Relaxed structures: MgSc2Si2

In MgSc2Si2, one Sc atom in 12 was replaced by Mn, Y or Nb. All runs used one cell of 30 atoms, in which the atoms and the lattice relaxed.

MgSc2Si2 (P4/mbm), relaxed in HSE06:
{"group": "P4/mbm", "cell": {"a": 6.877, "c": 3.923}, "sites": [["Mg", "2b", 0, 0, 0.5], ["Sc", "4g", 0.1774, 0.6774, 0], ["Si", "4h", 0.1206, 0.3794, 0.5]]}

MgSc2Si2 (P4/mbm), relaxed in HISS:
{"group": "P4/mbm", "cell": {"a": 6.86, "c": 3.923}, "sites": [["Mg", "2b", 0, 0, 0.5], ["Sc", "4g", 0.1776, 0.6776, 0], ["Si", "4h", 0.1204, 0.3796, 0.5]]}

Mn substituting for Sc in MgSc2Si2 (P4/mbm), 1 in 12, spin-polarized, relaxed in r2SCAN:
{"group": "Amm2", "cell": {"a": 11.719, "b": 9.738, "c": 9.692}, "sites": [["Mg", "4e", 0.5, 0.2496, 0.2501], ["Mg", "8f", 0.1629, 0.2491, 0.7495], ["Mn", "2a", 0, 0, 0.6767], ["Sc", "2a", 0, 0, 0.3265], ["Sc", "4c", 0.332, 0, 0.3234], ["Sc", "4c", 0.3332, 0, 0.6773], ["Sc", "4d", 0, 0.1767, 0.9983], ["Sc", "8f", 0.3308, 0.1772, 0.9996], ["Si", "2b", 0.5, 0, 0.121], ["Si", "2b", 0.5, 0, 0.88], ["Si", "4c", 0.1634, 0, 0.8771], ["Si", "4c", 0.1646, 0, 0.1202], ["Si", "4e", 0.5, 0.1206, 0.5004], ["Si", "8f", 0.1641, 0.1201, 0.5014]]}

Mn substituting for Sc in MgSc2Si2 (P4/mbm), 1 in 12, spin-polarized, relaxed in PBEsol:
{"group": "Amm2", "cell": {"a": 11.415, "b": 9.733, "c": 9.631}, "sites": [["Mg", "4e", 0.5, 0.2496, 0.2498], ["Mg", "8f", 0.1615, 0.2497, 0.7501], ["Mn", "2a", 0, 0, 0.6743], ["Sc", "2a", 0, 0, 0.3269], ["Sc", "4c", 0.3304, 0, 0.3244], ["Sc", "4c", 0.332, 0, 0.6767], ["Sc", "4d", 0, 0.1771, 0.9983], ["Sc", "8f", 0.3297, 0.1765, 0.9993], ["Si", "2b", 0.5, 0, 0.1219], ["Si", "2b", 0.5, 0, 0.8797], ["Si", "4c", 0.1597, 0, 0.8728], ["Si", "4c", 0.1632, 0, 0.1186], ["Si", "4e", 0.5, 0.1208, 0.5], ["Si", "8f", 0.1611, 0.1198, 0.5047]]}

Mn substituting for Sc in MgSc2Si2 (P4/mbm), 1 in 12, spin-polarized, relaxed in HSE06:
{"group": "Amm2", "cell": {"a": 11.767, "b": 9.712, "c": 9.692}, "sites": [["Mg", "4e", 0.5, 0.2497, 0.2502], ["Mg", "8f", 0.1645, 0.2491, 0.7493], ["Mn", "2a", 0, 0, 0.6768], ["Sc", "2a", 0, 0, 0.3266], ["Sc", "4c", 0.3327, 0, 0.3235], ["Sc", "4c", 0.3339, 0, 0.6774], ["Sc", "4d", 0, 0.1762, 0.9987], ["Sc", "8f", 0.3316, 0.1774, 0.9999], ["Si", "2b", 0.5, 0, 0.1212], ["Si", "2b", 0.5, 0, 0.8798], ["Si", "4c", 0.1652, 0, 0.8789], ["Si", "4c", 0.1653, 0, 0.1216], ["Si", "4e", 0.5, 0.121, 0.5004], ["Si", "8f", 0.1658, 0.1209, 0.4994]]}

Mn substituting for Sc in MgSc2Si2 (P4/mbm), 1 in 12, spin-polarized, relaxed in HISS:
{"group": "Amm2", "cell": {"a": 11.792, "b": 9.683, "c": 9.67}, "sites": [["Mg", "4e", 0.5, 0.2496, 0.2502], ["Mg", "8f", 0.1646, 0.2493, 0.7493], ["Mn", "2a", 0, 0, 0.678], ["Sc", "2a", 0, 0, 0.3262], ["Sc", "4c", 0.3326, 0, 0.3234], ["Sc", "4c", 0.3339, 0, 0.6775], ["Sc", "4d", 0, 0.1762, 0.9987], ["Sc", "8f", 0.3316, 0.1776, 0.9998], ["Si", "2b", 0.5, 0, 0.1209], ["Si", "2b", 0.5, 0, 0.8799], ["Si", "4c", 0.1653, 0, 0.1214], ["Si", "4c", 0.1657, 0, 0.8794], ["Si", "4e", 0.5, 0.1208, 0.5004], ["Si", "8f", 0.1661, 0.1208, 0.499]]}

Y substituting for Sc in MgSc2Si2 (P4/mbm), 1 in 12, relaxed in r2SCAN:
{"group": "Amm2", "cell": {"a": 11.863, "b": 9.753, "c": 9.806}, "sites": [["Mg", "4e", 0.5, 0.2497, 0.75], ["Mg", "8f", 0.1712, 0.2491, 0.2499], ["Sc", "2a", 0, 0, 0.3211], ["Sc", "4c", 0.3342, 0, 0.6773], ["Sc", "4c", 0.3354, 0, 0.3222], ["Sc", "4d", 0, 0.1767, 0.0009], ["Sc", "8f", 0.3353, 0.1774, 0.0003], ["Si", "2b", 0.5, 0, 0.1195], ["Si", "2b", 0.5, 0, 0.8796], ["Si", "4c", 0.1686, 0, 0.1222], ["Si", "4c", 0.1705, 0, 0.884], ["Si", "4e", 0.5, 0.1201, 0.5002], ["Si", "8f", 0.1703, 0.121, 0.497], ["Y", "2a", 0, 0, 0.6777]]}

Y substituting for Sc in MgSc2Si2 (P4/mbm), 1 in 12, relaxed in PBEsol:
{"group": "Amm2", "cell": {"a": 11.672, "b": 9.704, "c": 9.757}, "sites": [["Mg", "4e", 0.5, 0.2497, 0.7501], ["Mg", "8f", 0.1711, 0.2493, 0.2498], ["Sc", "2a", 0, 0, 0.3221], ["Sc", "4c", 0.3341, 0, 0.6765], ["Sc", "4c", 0.3355, 0, 0.323], ["Sc", "4d", 0, 0.176, 0.0009], ["Sc", "8f", 0.3353, 0.1767, 0.0003], ["Si", "2b", 0.5, 0, 0.1201], ["Si", "2b", 0.5, 0, 0.8791], ["Si", "4c", 0.1686, 0, 0.1227], ["Si", "4c", 0.1707, 0, 0.8834], ["Si", "4e", 0.5, 0.1207, 0.5002], ["Si", "8f", 0.1702, 0.1216, 0.4969], ["Y", "2a", 0, 0, 0.6772]]}

Y substituting for Sc in MgSc2Si2 (P4/mbm), 1 in 12, relaxed in HSE06:
{"group": "Amm2", "cell": {"a": 11.847, "b": 9.736, "c": 9.788}, "sites": [["Mg", "4e", 0.5, 0.2497, 0.75], ["Mg", "8f", 0.171, 0.2492, 0.2498], ["Sc", "2a", 0, 0, 0.3211], ["Sc", "4c", 0.334, 0, 0.6774], ["Sc", "4c", 0.3354, 0, 0.3222], ["Sc", "4d", 0, 0.1767, 0.0009], ["Sc", "8f", 0.3352, 0.1775, 0.0002], ["Si", "2b", 0.5, 0, 0.1198], ["Si", "2b", 0.5, 0, 0.8793], ["Si", "4c", 0.1687, 0, 0.1225], ["Si", "4c", 0.1704, 0, 0.8837], ["Si", "4e", 0.5, 0.1204, 0.5002], ["Si", "8f", 0.1701, 0.1213, 0.497], ["Y", "2a", 0, 0, 0.6777]]}

Y substituting for Sc in MgSc2Si2 (P4/mbm), 1 in 12, relaxed in HISS:
{"group": "Amm2", "cell": {"a": 11.848, "b": 9.712, "c": 9.765}, "sites": [["Mg", "4e", 0.5, 0.2497, 0.75], ["Mg", "8f", 0.171, 0.2492, 0.2498], ["Sc", "2a", 0, 0, 0.3209], ["Sc", "4c", 0.334, 0, 0.6776], ["Sc", "4c", 0.3354, 0, 0.322], ["Sc", "4d", 0, 0.1768, 0.0009], ["Sc", "8f", 0.3352, 0.1777, 0.0002], ["Si", "2b", 0.5, 0, 0.1195], ["Si", "2b", 0.5, 0, 0.8795], ["Si", "4c", 0.1688, 0, 0.1224], ["Si", "4c", 0.1703, 0, 0.884], ["Si", "4e", 0.5, 0.1202, 0.5002], ["Si", "8f", 0.1701, 0.1211, 0.497], ["Y", "2a", 0, 0, 0.6777]]}

Nb substituting for Sc in MgSc2Si2 (P4/mbm), 1 in 12, relaxed in r2SCAN:
{"group": "Amm2", "cell": {"a": 11.69, "b": 9.734, "c": 9.67}, "sites": [["Mg", "4e", 0.5, 0.2498, 0.7499], ["Mg", "8f", 0.1626, 0.2491, 0.7505], ["Nb", "2a", 0, 0, 0.6765], ["Sc", "2a", 0, 0, 0.3254], ["Sc", "4c", 0.3302, 0, 0.6766], ["Sc", "4c", 0.331, 0, 0.3227], ["Sc", "4d", 0, 0.1779, 0.9984], ["Sc", "8f", 0.3317, 0.1763, 0], ["Si", "2b", 0.5, 0, 0.1214], ["Si", "2b", 0.5, 0, 0.8796], ["Si", "4c", 0.1632, 0, 0.8748], ["Si", "4c", 0.1637, 0, 0.1181], ["Si", "4e", 0.5, 0.1205, 0.4995], ["Si", "8f", 0.162, 0.1199, 0.5039]]}

Nb substituting for Sc in MgSc2Si2 (P4/mbm), 1 in 12, relaxed in PBEsol:
{"group": "Amm2", "cell": {"a": 11.517, "b": 9.693, "c": 9.625}, "sites": [["Mg", "4e", 0.5, 0.2498, 0.7498], ["Mg", "8f", 0.1628, 0.2494, 0.7505], ["Nb", "2a", 0, 0, 0.6754], ["Sc", "2a", 0, 0, 0.3257], ["Sc", "4c", 0.3306, 0, 0.6759], ["Sc", "4c", 0.3309, 0, 0.3234], ["Sc", "4d", 0, 0.1773, 0.9985], ["Sc", "8f", 0.3318, 0.1757, 0.9999], ["Si", "2b", 0.5, 0, 0.1221], ["Si", "2b", 0.5, 0, 0.8791], ["Si", "4c", 0.1631, 0, 0.8743], ["Si", "4c", 0.1637, 0, 0.1186], ["Si", "4e", 0.5, 0.1211, 0.4993], ["Si", "8f", 0.1622, 0.1205, 0.504]]}

Nb substituting for Sc in MgSc2Si2 (P4/mbm), 1 in 12, relaxed in HSE06:
{"group": "Amm2", "cell": {"a": 11.687, "b": 9.709, "c": 9.648}, "sites": [["Mg", "4e", 0.5, 0.2497, 0.7499], ["Mg", "8f", 0.1627, 0.2491, 0.7506], ["Nb", "2a", 0, 0, 0.6768], ["Sc", "2a", 0, 0, 0.3258], ["Sc", "4c", 0.3295, 0, 0.6765], ["Sc", "4c", 0.331, 0, 0.3226], ["Sc", "4d", 0, 0.178, 0.9981], ["Sc", "8f", 0.3316, 0.1761, 0], ["Si", "2b", 0.5, 0, 0.1217], ["Si", "2b", 0.5, 0, 0.8791], ["Si", "4c", 0.163, 0, 0.8743], ["Si", "4c", 0.1634, 0, 0.1184], ["Si", "4e", 0.5, 0.1209, 0.4995], ["Si", "8f", 0.1616, 0.12, 0.504]]}

Nb substituting for Sc in MgSc2Si2 (P4/mbm), 1 in 12, relaxed in HISS:
{"group": "Amm2", "cell": {"a": 11.69, "b": 9.68, "c": 9.621}, "sites": [["Mg", "4e", 0.5, 0.2497, 0.7499], ["Mg", "8f", 0.1627, 0.249, 0.7506], ["Nb", "2a", 0, 0, 0.6769], ["Sc", "2a", 0, 0, 0.3261], ["Sc", "4c", 0.3293, 0, 0.6767], ["Sc", "4c", 0.331, 0, 0.3225], ["Sc", "4d", 0, 0.1781, 0.9979], ["Sc", "8f", 0.3316, 0.1761, 0], ["Si", "2b", 0.5, 0, 0.1215], ["Si", "2b", 0.5, 0, 0.8793], ["Si", "4c", 0.163, 0, 0.8744], ["Si", "4c", 0.1633, 0, 0.1182], ["Si", "4e", 0.5, 0.1207, 0.4996], ["Si", "8f", 0.1615, 0.1198, 0.5039]]}
